Relaxed surfaces of CoNi3Si4 (Pm)

Miller indices refer to the conventional cell with roughly a = 5.1 Å, b = 3.3 Å, c = 5.7 Å, beta = 90.2°. A slab's termination, or an adsorbate's site, needn't be the most stable one. Unless it was free, the lattice is the bulk crystal's, which may come from another functional.

A (011) slab (4 Co, 12 Ni and 16 Si atoms), relaxed in r2SCAN with the first 16 atoms held:
32
Lattice="5.1213 0 0 -0.0167 6.5261 0 0 0 24.3649" pbc="T T F"
Si 1.609 2.825 5.989
Si 0.842 6.143 5.969
Ni 5.083 4.172 6.65
Ni 2.563 0.889 6.669
Co 0.05 1.511 6.891
Ni 2.457 4.776 6.886
Si 3.493 2.833 7.565
Si 4.156 6.112 7.597
Si 1.549 1.35 8.621
Si 0.876 4.65 8.649
Ni 5.046 2.691 9.357
Ni 2.55 5.948 9.353
Co 5.119 0 9.687
Ni 2.488 3.262 9.686
Si 3.461 1.309 10.441
Si 4.177 4.603 10.459
Si 0.872 3.025 11.431
Si 1.527 6.24 11.404
Ni 5.054 1.073 12.189
Ni 2.54 4.335 12.199
Ni 2.479 1.632 12.488
Co 5.101 4.886 12.519
Si 4.146 2.971 13.23
Si 3.466 6.225 13.229
Si 0.889 1.51 14.299
Si 1.532 4.775 14.291
Ni 2.555 2.839 14.956
Ni 4.999 6.11 15.017
Ni 2.523 0.185 15.208
Co 5.054 3.447 15.18
Si 4.181 1.544 15.889
Si 3.414 4.741 15.884

A (011) slab with H2O added as an adsorbate (8 Co, 2 H, 24 Ni, 1 O and 32 Si atoms), relaxed in r2SCAN with the first 32 atoms held:
67
Lattice="5.1046 6.5261 0 -5.138 6.5261 0 0 0 24.3649" pbc="T T F"
Si 1.609 2.825 5.989
Si -4.279 6.143 5.969
Si 0.842 6.143 5.969
Si 1.592 9.351 5.989
Ni -0.038 4.172 6.65
Ni -0.055 10.698 6.65
Ni -2.575 7.415 6.669
Ni 2.546 7.415 6.669
Co 0.05 1.511 6.891
Ni -2.664 4.776 6.886
Ni 2.457 4.776 6.886
Co 0.033 8.037 6.891
Si -1.628 2.833 7.565
Si -0.965 6.112 7.597
Si 4.156 6.112 7.597
Si -1.645 9.359 7.565
Si 0.876 4.65 8.649
Si -3.589 7.876 8.621
Si 1.532 7.876 8.621
Si 0.859 11.176 8.649
Ni -0.076 2.691 9.357
Ni -2.571 5.948 9.353
Ni 2.55 5.948 9.353
Ni -0.092 9.217 9.357
Ni 2.488 3.262 9.686
Co -0.019 6.526 9.687
Co 5.102 6.526 9.687
Ni 2.471 9.788 9.686
Si -1.677 7.835 10.441
Si 3.444 7.835 10.441
Si -0.944 4.603 10.459
Si -0.961 11.129 10.459
Si 0.884 3.037 11.425
Si -3.585 6.238 11.406
Si 1.526 6.24 11.402
Si 0.861 9.553 11.429
Ni -0.055 1.084 12.159
Ni -2.578 4.333 12.215
Ni 2.547 4.341 12.208
Ni -0.085 7.598 12.182
Co -0.018 4.886 12.527
Ni -2.661 8.155 12.496
Ni 2.462 8.155 12.494
Co -0.029 11.416 12.518
Si -0.968 2.966 13.226
Si -1.649 6.228 13.241
Si 3.497 6.243 13.206
Si -0.988 9.496 13.224
Si 0.868 1.491 14.299
Si -3.606 4.79 14.31
Si 1.527 4.779 14.286
Si 0.855 8.042 14.295
Ni -2.594 9.357 14.938
Ni 2.536 9.374 14.929
Ni -0.117 6.113 15.047
Ni -0.156 12.638 15.089
Co -0.067 3.447 15.186
Ni -2.614 6.713 15.219
Ni 2.513 6.732 15.159
Co -0.093 9.965 15.187
Si -0.95 1.559 15.923
Si -1.711 4.736 15.896
Si 3.4 4.726 15.867
Si -0.962 8.081 15.914
H 1.778 3.986 17.429
O 2.475 4.658 17.6
H 1.995 5.504 17.671

A (011) slab with H2O added as an adsorbate (8 Co, 2 H, 24 Ni, 1 O and 32 Si atoms), relaxed in r2SCAN with the first 32 atoms held:
67
Lattice="5.1046 6.5261 0 -5.138 6.5261 0 0 0 24.3649" pbc="T T F"
Si -0.939 1.543 5.981
Si -1.708 4.746 5.987
Si 3.414 4.746 5.987
Si -0.955 8.069 5.981
Co -0.065 3.449 6.683
Ni -2.614 6.711 6.665
Ni 2.507 6.711 6.665
Co -0.082 9.975 6.683
Ni -0.118 6.11 6.857
Ni -2.58 9.366 6.907
Ni 2.541 9.366 6.907
Ni -0.135 12.636 6.857
Si 0.89 1.512 7.569
Si -3.588 4.771 7.586
Si 1.533 4.771 7.586
Si 0.873 8.038 7.569
Si -0.97 2.978 8.634
Si -1.657 6.219 8.641
Si 3.465 6.219 8.641
Si -0.986 9.504 8.634
Co -0.019 4.899 9.355
Ni -2.65 8.161 9.356
Ni 2.471 8.161 9.356
Co -0.036 11.425 9.355
Ni -0.076 1.064 9.685
Ni -2.571 4.321 9.688
Ni 2.55 4.321 9.688
Ni -0.092 7.59 9.685
Si 0.859 3.027 10.434
Si 0.842 9.553 10.434
Si -3.581 6.247 10.459
Si 1.54 6.247 10.459
Si -0.961 4.603 11.402
Si -1.679 7.833 11.422
Si 3.441 7.839 11.422
Si -0.988 11.11 11.4
Ni 2.489 3.244 12.222
Co -0.022 6.517 12.185
Ni 2.478 9.781 12.224
Co -0.05 13.024 12.152
Ni -0.089 2.689 12.503
Ni -2.566 5.956 12.505
Ni 2.559 5.958 12.503
Ni -0.098 9.207 12.502
Si 0.875 4.652 13.213
Si -3.639 7.846 13.245
Si 0.854 11.174 13.215
Si 1.524 7.867 13.267
Si -1.602 2.832 14.334
Si -0.942 6.113 14.269
Si 4.187 6.148 14.264
Si -1.63 9.365 14.306
Ni -2.66 4.78 14.967
Ni 2.477 4.796 14.962
Co 0.031 8.042 15.023
Co 0.073 1.52 15.066
Ni -0.017 4.189 15.239
Ni -2.571 7.407 15.163
Ni 2.552 7.422 15.217
Ni -0.051 10.717 15.234
Si 1.638 2.855 15.868
Si -4.266 6.15 15.937
Si 0.854 6.143 15.926
Si 1.599 9.366 15.888
H -1.875 8.824 17.537
H 2.95 3.815 17.629
O -2.613 9.461 17.624

A (011) slab with NH3 added as an adsorbate (8 Co, 3 H, 1 N, 24 Ni and 32 Si atoms), relaxed in r2SCAN with the first 32 atoms held:
68
Lattice="5.1046 6.5261 0 -5.138 6.5261 0 0 0 24.3649" pbc="T T F"
Si 1.609 2.825 5.989
Si -4.279 6.143 5.969
Si 0.842 6.143 5.969
Si 1.592 9.351 5.989
Ni -0.038 4.172 6.65
Ni -0.055 10.698 6.65
Ni -2.575 7.415 6.669
Ni 2.546 7.415 6.669
Co 0.05 1.511 6.891
Ni -2.664 4.776 6.886
Ni 2.457 4.776 6.886
Co 0.033 8.037 6.891
Si -1.628 2.833 7.565
Si -0.965 6.112 7.597
Si 4.156 6.112 7.597
Si -1.645 9.359 7.565
Si 0.876 4.65 8.649
Si -3.589 7.876 8.621
Si 1.532 7.876 8.621
Si 0.859 11.176 8.649
Ni -0.076 2.691 9.357
Ni -2.571 5.948 9.353
Ni 2.55 5.948 9.353
Ni -0.092 9.217 9.357
Ni 2.488 3.262 9.686
Co -0.019 6.526 9.687
Co 5.102 6.526 9.687
Ni 2.471 9.788 9.686
Si -1.677 7.835 10.441
Si 3.444 7.835 10.441
Si -0.944 4.603 10.459
Si -0.961 11.129 10.459
Si 0.885 3.039 11.426
Si -3.583 6.239 11.406
Si 1.527 6.24 11.402
Si 0.862 9.555 11.428
Ni -0.054 1.086 12.158
Ni -2.577 4.335 12.216
Ni 2.547 4.343 12.213
Ni -0.085 7.599 12.178
Co -0.017 4.888 12.525
Ni -2.662 8.156 12.495
Ni 2.462 8.156 12.494
Co -0.027 11.417 12.515
Si -0.968 2.968 13.225
Si -1.647 6.23 13.243
Si 3.499 6.245 13.204
Si -0.987 9.496 13.222
Si 0.864 1.493 14.3
Si -3.605 4.794 14.311
Si 1.526 4.781 14.294
Si 0.848 8.045 14.296
Ni -2.591 9.356 14.924
Ni 2.536 9.376 14.926
Ni -0.12 6.114 15.045
Ni 2.51 6.737 15.149
Ni -0.158 12.638 15.086
Co -0.071 3.447 15.184
Ni -2.613 6.718 15.22
Co -0.09 9.969 15.182
Si -0.952 1.555 15.93
Si -1.712 4.739 15.904
Si 3.396 4.723 15.875
Si -0.96 8.089 15.931
H 1.594 4.747 17.521
N 2.606 4.679 17.656
H 2.814 3.796 18.118
H 2.918 5.457 18.232
